Relaxed surfaces of BeSiP2 (I-42d)

Miller indices refer to the conventional cell with roughly a = 5.1 Å, c = 10.2 Å. A slab's termination, or an adsorbate's site, needn't be the most stable one. Unless it was free, the lattice is the bulk crystal's, which may come from another functional.

A (110) slab (6 Be, 12 P and 6 Si atoms), relaxed in r2SCAN:
24
Lattice="6.2537 0 0 -2.066 5.9026 0 0 0 22.8631" pbc="T T F"
P 3.137 2.28 6.676
P -1.052 5.163 6.808
Si 2.933 0.258 7.32
Be 5 3.058 7.306
Be 2.173 2.859 8.62
P 0.101 2.211 8.695
P 2.135 5.037 8.739
Si -2.025 5.861 8.695
P 3.167 2.134 10.445
Be 1.094 5.854 10.528
Si -0.971 2.912 10.559
P -0.966 5.169 10.581
Si 2.156 2.912 12.305
P 2.161 5.169 12.282
Be -2.033 5.854 12.335
P 0.04 2.134 12.418
P -0.991 5.037 14.124
P 3.228 2.211 14.169
Be -0.954 2.859 14.243
Si 1.102 5.861 14.168
Si 6.06 0.258 15.543
Be 1.873 3.058 15.557
P 2.075 5.163 16.055
P 0.01 2.28 16.187

A (102) slab (12 Be, 24 P and 12 Si atoms), relaxed in r2SCAN:
48
Lattice="5.1175 0 0 0 14.4503 0 0 0 22.8478" pbc="T T F"
P 1.292 7.224 6.738
P 1.216 10.8 6.689
P 1.226 14.427 6.736
P 1.255 3.62 6.786
Be 2.309 5.466 7.288
Be 2.288 9.023 7.258
Si 2.254 12.539 7.317
Si 2.289 1.782 7.384
Si 0.133 7.233 8.589
P 3.93 9.084 8.635
Be 0.105 10.832 8.649
Si 0.057 3.649 8.697
P 3.853 5.446 8.719
P 3.981 12.63 8.722
Be 0.055 14.432 8.688
P 3.951 1.745 8.801
P 1.349 0.025 10.45
P 1.403 3.612 10.515
Be 2.628 5.425 10.536
P 1.322 7.175 10.544
Si 2.642 9 10.502
P 1.283 10.817 10.507
Si 2.63 12.621 10.549
Be 2.601 1.804 10.559
Si 0.071 0.005 12.299
P 3.842 1.809 12.34
Si 0.084 3.626 12.345
P 3.88 5.451 12.304
Be 0.069 7.2 12.312
P 3.962 9.014 12.333
Be 0.042 10.822 12.288
P 3.908 12.601 12.397
P 1.392 10.881 14.046
P 1.294 7.18 14.129
P 1.422 14.446 14.126
Be 2.664 1.794 14.199
P 1.371 3.542 14.213
Si 2.616 8.977 14.151
Be 2.614 12.644 14.16
Si 2.692 5.393 14.259
Si 4.813 0.087 15.531
Si 4.847 10.844 15.464
Be 4.847 3.603 15.589
Be 4.868 7.16 15.56
P 3.851 5.402 16.11
P 3.813 9.006 16.062
P 3.784 12.649 16.112
P 3.775 1.825 16.159

A (211) slab (10 Be, 20 P and 10 Si atoms), relaxed in r2SCAN with the first 15 atoms held:
40
Lattice="6.2537 0 0 -0.0278 9.5648 0 0 0 24.6659" pbc="T T F"
P 2.101 1.991 10.519
Si 3.099 7.511 10.768
P 0.984 8.212 11.107
Si 2.066 4.095 11.326
P 6.205 4.833 11.576
Be 1.033 0.678 11.884
P 5.228 1.343 12.104
Be 6.226 6.827 12.443
P 4.167 7.455 12.752
Si 5.193 3.41 13.001
P 3.078 4.111 13.34
Si 4.132 9.559 13.559
P 2.045 0.732 13.809
Be 3.099 6.142 14.118
P 1.04 6.807 14.337
P 2.022 3.442 7.133
Si 3.692 2.098 7.516
P 0.961 9.516 7.536
Be 3.018 9.543 7.817
P 6.168 6.124 8.059
Be 1.772 5.244 8.291
Si 0.996 1.969 8.486
P 5.219 2.836 8.904
Si 0.067 8.083 9.026
P 4.209 8.889 9.399
Be 5.26 4.882 9.57
P 3.172 5.449 9.886
Be 4.161 1.368 10.211
Be 2.114 2.712 14.739
P 0.049 3.352 15.038
Si 1.019 8.812 15.311
P 5.135 0.05 15.627
Si 0.097 5.48 15.796
Be 4.856 2.171 16.042
P 4.279 6.207 16.051
Be 3.819 8.163 16.537
P 2.971 2.626 16.864
Si 2.933 4.757 16.937
P 1.877 8.244 17.364
P 1.269 6.055 17.687

A (100) slab (8 Be, 16 P and 8 Si atoms), relaxed in r2SCAN:
32
Lattice="5.1175 0 0 0 10.2008 0 0 0 24.0915" pbc="T T F"
P 0.629 1.01 6.94
P 4.192 9.529 6.948
Si 2.467 0.144 8.219
Si 4.732 2.675 8.295
Be 4.834 8.09 8.391
Be 3.128 4.406 8.548
P 3.897 6.322 9.308
P 1.322 3.706 9.441
P 1.284 8.896 9.48
P 3.702 1.291 9.721
Si 0.097 5.082 10.732
Si 2.596 7.584 10.729
Be 5.056 10.172 10.75
Be 2.483 2.544 10.866
P 1.206 1.236 11.998
P 3.788 3.812 12.042
P 3.888 8.912 12.049
P 1.353 6.337 12.093
Be 0.076 7.644 13.225
Be 2.62 5.072 13.341
Si 5.08 2.483 13.363
Si 2.462 10.183 13.36
P 3.974 6.391 14.37
P 1.274 3.796 14.611
P 1.237 8.807 14.651
P 3.779 1.222 14.784
Be 4.549 9.506 15.544
Be 2.842 2.99 15.7
Si 2.944 7.776 15.797
Si 0.091 5.245 15.873
P 3.484 4.429 17.144
P 1.93 6.111 17.152

A (101) slab (12 Be, 24 P and 12 Si atoms), relaxed in r2SCAN with the first 20 atoms held:
48
Lattice="6.2537 0 0 -2.066 9.339 0 0 0 28.0142" pbc="T T F"
P 3.092 2.745 11.434
P -1.068 7.414 11.434
Be 1.033 2.341 12.006
Be 3.127 7.01 12.006
P 0.021 4.197 12.517
P 2.115 8.866 12.517
Si 4.16 3.743 13.149
Si 0 8.413 13.149
P 1.054 1.004 13.721
P 3.148 5.674 13.721
Si 5.193 0.476 14.293
Si 1.033 5.145 14.293
P 4.125 2.357 14.926
P -0.035 7.026 14.926
Be 2.066 1.878 15.437
Be 4.16 6.547 15.437
P 0.998 3.684 16.008
P 3.092 8.353 16.008
Be 5.193 3.28 16.58
Be 1.033 7.949 16.58
P 1.242 5.919 7.093
P 1.918 3.873 7.796
Be -0.713 6.244 7.846
P 4.269 7.937 7.839
Si 2.194 7.38 8.592
P 3.216 0.027 8.961
Si 0.225 3.067 8.983
P 5.101 4.725 9.196
Si -0.909 8.797 9.601
Si 3.004 4.271 9.799
P 0.008 1.332 10.301
P 2.044 6.141 10.457
Be 4.127 0.883 10.764
Be 0.009 5.639 10.918
P 2.1 0.45 17.013
P 4.179 5.155 17.133
Si 2.075 4.654 17.746
Si -2.037 9.329 17.729
P 5.205 1.909 18.26
P 0.988 6.596 18.356
Si 3.204 1.013 18.891
Si -1.161 6.128 18.978
Be 2.015 8.14 19.395
P 2.055 3.031 19.484
P 4.13 8.103 19.598
Be -0.095 3.146 19.7
Be 3.596 4.003 20.391
P -0.897 4.807 20.789
